Relaxed crystal structures

Sr2FeSnO6 (P4/mmm), relaxed in r2SCAN:
{"group": "P4/mmm", "cell": {"a": 3.976, "c": 7.834}, "sites": [["Sr", "2g", 0, 0, 0.2333], ["Fe", "1c", 0.5, 0.5, 0], ["Sn", "1d", 0.5, 0.5, 0.5], ["O", "2e", 0, 0.5, 0.5], ["O", "2f", 0, 0.5, 0], ["O", "2h", 0.5, 0.5, 0.2365]]}

Ba2FeSnO6 (P4/mmm), relaxed in r2SCAN:
{"group": "P4/mmm", "cell": {"a": 4.062, "c": 8.002}, "sites": [["Ba", "2g", 0, 0, 0.237], ["Fe", "1c", 0.5, 0.5, 0], ["Sn", "1d", 0.5, 0.5, 0.5], ["O", "2e", 0, 0.5, 0.5], ["O", "2f", 0, 0.5, 0], ["O", "2h", 0.5, 0.5, 0.2363]]}

Ba2FeSiO6 (P21), relaxed in r2SCAN:
{"group": "P2_1", "cell": {"a": 4.707, "b": 5.481, "c": 12.797, "beta": 90.19}, "sites": [["Ba", "2a", 0.2376, 0.75, 0.5991], ["Ba", "2a", 0.7163, 0.8164, 0.8879], ["Fe", "2a", 0.6851, 0.2417, 0.6725], ["Si", "2a", 0.1841, 0.3105, 0.8226], ["O", "2a", 0.8339, 0.2846, 0.8059], ["O", "2a", 0.315, 0.1709, 0.7173], ["O", "2a", 0.7371, 1.007, 0.5871], ["O", "2a", 0.7561, 0.4875, 0.5955], ["O", "2a", 0.2649, 0.1569, 0.9258], ["O", "2a", 0.2529, 0.5989, 0.8199]]}

Ba2PbFeO6 (P4mm), relaxed in r2SCAN:
{"group": "P4mm", "cell": {"a": 5.754, "c": 4.281}, "sites": [["Ba", "2c", 0.5, 0, 0.03], ["Fe", "1a", 0, 0, 0.5624], ["Pb", "1b", 0.5, 0.5, 0.5241], ["O", "4d", 0.2321, 0.2321, 0.5141], ["O", "1a", 0, 0, 0.9823], ["O", "1b", 0.5, 0.5, 0.0228]]}

Ra2PbFeO6 (P4mm), relaxed in r2SCAN:
{"group": "P4mm", "cell": {"a": 5.831, "c": 4.378}, "sites": [["Ra", "2c", 0.5, 0, 0.03], ["Fe", "1a", 0, 0, 0.5684], ["Pb", "1b", 0.5, 0.5, 0.5257], ["O", "4d", 0.2286, 0.2286, 0.5146], ["O", "1a", 0, 0, 0.9701], ["O", "1b", 0.5, 0.5, 0.0244]]}

Ra2FeGeO6 (P21), relaxed in r2SCAN:
{"group": "P2_1", "cell": {"a": 5.774, "b": 4.712, "c": 13.236, "beta": 88.06}, "sites": [["Ra", "2a", 0.4653, 0.242, 0.8554], ["Ra", "2a", -0.0729, 0.775, 0.6441], ["Fe", "2a", -0.0273, 0.694, 0.9166], ["Ge", "2a", 0.4374, 0.3284, 0.5728], ["O", "2a", 0.1096, 0.8513, 0.027], ["O", "2a", 0.7227, 0.7619, 0.8532], ["O", "2a", 0.183, 0.7457, 0.8231], ["O", "2a", 0.5402, 0.2054, 0.4509], ["O", "2a", 0.1455, 0.2642, 0.5883], ["O", "2a", 0.6221, 0.2586, 0.6693]]}

Ba2FeSnO6 (P4mm), relaxed in r2SCAN:
{"group": "P4mm", "cell": {"a": 5.684, "c": 4.118}, "sites": [["Ba", "2c", 0.5, 0, 0.03], ["Fe", "1a", 0, 0, 0.5579], ["Sn", "1b", 0.5, 0.5, 0.5267], ["O", "4d", 0.2421, 0.2421, 0.5212], ["O", "1a", 0, 0, 0.999], ["O", "1b", 0.5, 0.5, 0.0258]]}

Mg2FeGeO6 (Cc), relaxed in r2SCAN:
{"group": "Cc", "cell": {"a": 9.661, "b": 8.842, "c": 5.193, "beta": 99.7}, "sites": [["Mg", "4a", 0, 0.9075, 0.25], ["Mg", "4a", 0.0014, 0.2743, 0.2394], ["Ge", "4a", 0.3007, 0.0962, 0.2033], ["O", "4a", 0.1179, 0.091, 0.1288], ["O", "4a", 0.3822, 0.2427, 0.3826], ["O", "4a", 0.3593, 0.0713, 0.8927], ["Fe", "4a", 0.7057, 0.9051, 0.7795], ["O", "4a", 0.8885, 0.9162, 0.8741], ["O", "4a", 0.6065, 0.7642, 0.6089], ["O", "4a", 0.6461, 0.9235, 0.0888]]}

Ra2FeGeO6 (P21), relaxed in r2SCAN:
{"group": "P2_1", "cell": {"a": 4.806, "b": 5.678, "c": 13.24, "beta": 90.33}, "sites": [["Ra", "2a", 0.2373, 0.745, 0.598], ["Ra", "2a", 0.7225, 0.8214, 0.8866], ["Fe", "2a", 0.6837, 0.2375, 0.6706], ["Ge", "2a", 0.186, 0.3125, 0.8214], ["O", "2a", 0.8161, 0.287, 0.8011], ["O", "2a", 0.3183, 0.1688, 0.711], ["O", "2a", 0.7376, 0.0077, 0.5896], ["O", "2a", 0.7562, 0.4748, 0.5961], ["O", "2a", 0.2586, 0.1463, 0.9281], ["O", "2a", 0.2499, 0.613, 0.8194]]}

Ba2PbFeO6 (I4mm), relaxed in r2SCAN:
{"group": "I4mm", "cell": {"a": 8.157, "c": 8.524}, "sites": [["Ba", "8c", 0.2468, 0.2468, 0.015], ["Fe", "2a", 0, 0, 0.2971], ["Fe", "2a", 0, 0, 0.7604], ["Pb", "4b", 0, 0.5, 0.263], ["O", "8d", 0.2267, 0, 0.2664], ["O", "8d", 0.2405, 0, 0.7523], ["O", "2a", 0, 0, 0.5227], ["O", "2a", 0, 0, 0.9658], ["O", "4b", 0, 0.5, 0.0123]]}

Ra2PbFeO6 (I4mm), relaxed in r2SCAN:
{"group": "I4mm", "cell": {"a": 8.266, "c": 8.66}, "sites": [["Ra", "8c", 0.2456, 0.2456, 0.015], ["Fe", "2a", 0, 0, 0.3016], ["Fe", "2a", 0, 0, 0.7572], ["Pb", "4b", 0, 0.5, 0.2638], ["O", "8d", 0.2246, 0, 0.2703], ["O", "8d", 0.242, 0, 0.7525], ["O", "2a", 0, 0, 0.5261], ["O", "2a", 0, 0, 0.9579], ["O", "4b", 0, 0.5, 0.0129]]}

Ba2FeSnO6 (I4mm), relaxed in r2SCAN:
{"group": "I4mm", "cell": {"a": 8.044, "c": 8.264}, "sites": [["Ba", "8c", 0.247, 0.247, 0.015], ["Fe", "2a", 0, 0, 0.2903], ["Fe", "2a", 0, 0, 0.7624], ["Sn", "4b", 0, 0.5, 0.2638], ["O", "8d", 0.2336, 0, 0.2658], ["O", "8d", 0.2497, 0, 0.758], ["O", "2a", 0, 0, 0.5256], ["O", "2a", 0, 0, 0.9747], ["O", "4b", 0, 0.5, 0.0132]]}

Ba2FeSnO6 (I4/mmm), relaxed in r2SCAN:
{"group": "I4/mmm", "cell": {"a": 5.632, "c": 8.431}, "sites": [["Ba", "4d", 0, 0.5, 0.25], ["Fe", "2a", 0, 0, 0], ["Sn", "2b", 0, 0, 0.5], ["O", "8h", 0.2341, 0.2341, 0], ["O", "4e", 0, 0, 0.2629]]}

Ba2FeSnO6 (Cm), relaxed in r2SCAN:
{"group": "Cm", "cell": {"a": 10.083, "b": 5.828, "c": 10.117, "beta": 108.73}, "sites": [["Ba", "2a", 0, 0, 0], ["Ba", "2a", 0.1587, 0, 0.4524], ["Ba", "2a", 0.4183, 0, 0.2417], ["Ba", "2a", 0.5801, 0, 0.7055], ["Fe", "2a", 0.6862, 0, 0.0644], ["Fe", "2a", 0.7843, 0, 0.3358], ["Sn", "2a", 0.2896, 0, 0.8521], ["Sn", "2a", 0.8849, 0, 0.6173], ["O", "2a", 0.0953, 0, 0.7048], ["O", "2a", 0.4866, 0, 0.9925], ["O", "2a", 0.6826, 0, 0.472], ["O", "2a", 0.8908, 0, 0.2225], ["O", "4b", 0.1744, 0.2804, 0.2311], ["O", "4b", 0.2289, 0.2519, 0.9632], ["O", "4b", 0.3503, 0.2483, 0.738], ["O", "4b", 0.4019, 0.2766, 0.4613]]}
